Computed properties of ZnLuAlS4 (I-4)

ZnLuAlS4 was built from ZnInAlTe4 (I-4; itself a constructed crystal) by replacing In by Lu, then replacing Te by S.

We optimised the atoms and lattice with plane-wave PBEsol in GPAW, keeping the symmetry. We then ran the hybrid DSH (VASP) on the result. For comparison we relaxed it with the machine-learned potential PET-OMAD-S+D3(BJ).

Computing times, on virtual CPUs of a shared AMD EPYC server
Method | k-points | One run
PBEsol (GPAW) | 5×5×5 | 3.8 min on 2 CPUs
DSH (VASP) | 3×3×3 | not given
PET-OMAD-S+D3(BJ) | n/a | under 1 s on 1 CPU
One run is the wall time to compute the 7-atom cell from scratch, at fixed geometry with those k-points, plus any analysis of its bands, orbitals and charges, which differs between methods. One run of DSH (VASP) leaves out the run for its permittivity.

The cell's proportions changed by 41% as it relaxed. The DSH k-mesh misses a band edge, which was reached by a step of 0.18 eV along the PBEsol bands. The formation energy's elemental references include the S8 molecule. DSH is the doubly screened hybrid on PBE, with full exact exchange at short range, a share 1/ε∞ at long range, and a range that follows from the valence electrons' density. By the cell's electronic permittivity in PBEsol, 1/ε∞ is 15.8%.

The crystal is tetragonal (I-4). Its primitive cell in POSCAR format:
ZnLuAlS4
1.0
-3.0676 3.0676 3.8881
3.0676 -3.0676 3.8881
3.0676 3.0676 -3.8881
Al Zn Lu S
1 1 1 4
Direct
0.25 0.75 0.5
0 0 0
0.5 0.5 0
0.6128 0.0715 0.9858
0.9285 0.9143 0.5413
0.0857 0.627 0.0142
0.373 0.3872 0.4587

At 0 K, PBEsol finds no imaginary vibration at the zone centre, though PET-OMAD-S+D3(BJ) finds almost no stiffness against one strain.

Method | Band gap (eV) | Formation energy (eV/atom) | Volume per atom (Å³) | Bulk modulus (GPa)
PBEsol | 2.70 | −1.218 | 20.91 | 29
DSH | 4.35 | n/a | n/a | n/a
PET-OMAD-S+D3(BJ) | n/a | −1.256 | 20.00 | n/a

In PBEsol the gap is indirect; the valence edge is mainly S p. BEEF-vdW in the program VASP has no result, as it relaxes the crystal to another structure. r2SCAN in the program GPAW has no result, as it relaxes the crystal to another structure.